Relaxed crystal structures

NaLaOS (P4/nmm), relaxed in r2SCAN+rVV10:
{"group": "P4/nmm", "origin": 2, "cell": {"a": 4.094, "c": 9.364}, "sites": [["La", "2c", 0.25, 0.25, 0.3711], ["Na", "2a", 0.75, 0.25, 0], ["O", "2b", 0.75, 0.25, 0.5], ["S", "2c", 0.25, 0.25, 0.809]]}

LiLaO2 (P4/nmm), relaxed in r2SCAN+rVV10:
{"group": "P4/nmm", "origin": 2, "cell": {"a": 3.755, "c": 7.348}, "sites": [["La", "2c", 0.25, 0.25, 0.3172], ["Li", "2a", 0.75, 0.25, 0], ["O", "2b", 0.75, 0.25, 0.5], ["O", "2c", 0.25, 0.25, 0.8883]]}

LiLaO2 (P4/nmm), relaxed in r2SCAN+rVV10:
{"group": "P4/nmm", "origin": 2, "cell": {"a": 4.101, "c": 8.226}, "sites": [["La", "2c", 0.25, 0.25, 0.3533], ["Li", "2a", 0.75, 0.25, 0], ["O", "2b", 0.75, 0.25, 0.5], ["O", "2c", 0.25, 0.25, 0.0868]]}

AgYOS (P4/nmm), relaxed in r2SCAN+rVV10:
{"group": "P4/nmm", "origin": 2, "cell": {"a": 3.876, "c": 8.982}, "sites": [["Y", "2c", 0.25, 0.25, 0.3765], ["Ag", "2a", 0.75, 0.25, 0], ["O", "2b", 0.75, 0.25, 0.5], ["S", "2c", 0.25, 0.25, 0.7935]]}

YCuO2 (P4/nmm), relaxed in r2SCAN:
{"group": "P4/nmm", "origin": 2, "cell": {"a": 3.668, "c": 7.427}, "sites": [["Y", "2c", 0.25, 0.25, 0.3411], ["Cu", "2a", 0.75, 0.25, 0], ["O", "2b", 0.75, 0.25, 0.5], ["O", "2c", 0.25, 0.25, 0.8432]]}

YCuOS (P4/nmm), relaxed in r2SCAN+rVV10:
{"group": "P4/nmm", "origin": 2, "cell": {"a": 3.796, "c": 8.292}, "sites": [["Y", "2c", 0.25, 0.25, 0.3625], ["Cu", "2a", 0.75, 0.25, 0], ["O", "2b", 0.75, 0.25, 0.5], ["S", "2c", 0.25, 0.25, 0.8254]]}

NaLaO2 (P4/nmm), relaxed in r2SCAN:
{"group": "P4/nmm", "origin": 2, "cell": {"a": 4.347, "c": 8.511}, "sites": [["La", "2c", 0.25, 0.25, 0.3718], ["Na", "2a", 0.75, 0.25, 0], ["O", "2b", 0.75, 0.25, 0.5], ["O", "2c", 0.25, 0.25, 0.1172]]}

KLaO2 (P4/nmm), relaxed in r2SCAN+rVV10:
{"group": "P4/nmm", "origin": 2, "cell": {"a": 4.568, "c": 8.819}, "sites": [["La", "2c", 0.25, 0.25, 0.392], ["K", "2a", 0.75, 0.25, 0], ["O", "2b", 0.75, 0.25, 0.5], ["O", "2c", 0.25, 0.25, 0.1496]]}

NaAlO2 (P4/nmm), relaxed in r2SCAN:
{"group": "P4/nmm", "origin": 2, "cell": {"a": 3.628, "c": 7.283}, "sites": [["Al", "2c", 0.25, 0.25, 0.4041], ["Na", "2a", 0.75, 0.25, 0], ["O", "2b", 0.75, 0.25, 0.5], ["O", "2c", 0.25, 0.25, 0.1722]]}

LiAlO2 (P4/nmm), relaxed in r2SCAN:
{"group": "P4/nmm", "origin": 2, "cell": {"a": 3.496, "c": 6.68}, "sites": [["Al", "2c", 0.25, 0.25, 0.3891], ["Li", "2a", 0.75, 0.25, 0], ["O", "2b", 0.75, 0.25, 0.5], ["O", "2c", 0.25, 0.25, 0.1355]]}

LiAlOS (P4/nmm), relaxed in r2SCAN:
{"group": "P4/nmm", "origin": 2, "cell": {"a": 3.657, "c": 8.466}, "sites": [["Al", "2c", 0.25, 0.25, 0.4196], ["Li", "2a", 0.75, 0.25, 0], ["O", "2b", 0.75, 0.25, 0.5], ["S", "2c", 0.25, 0.25, 0.1661]]}

LiAlO2 (P4/nmm), relaxed in r2SCAN+rVV10:
{"group": "P4/nmm", "origin": 2, "cell": {"a": 3.491, "c": 6.66}, "sites": [["Al", "2c", 0.25, 0.25, 0.3889], ["Li", "2a", 0.75, 0.25, 0], ["O", "2b", 0.75, 0.25, 0.5], ["O", "2c", 0.25, 0.25, 0.1347]]}
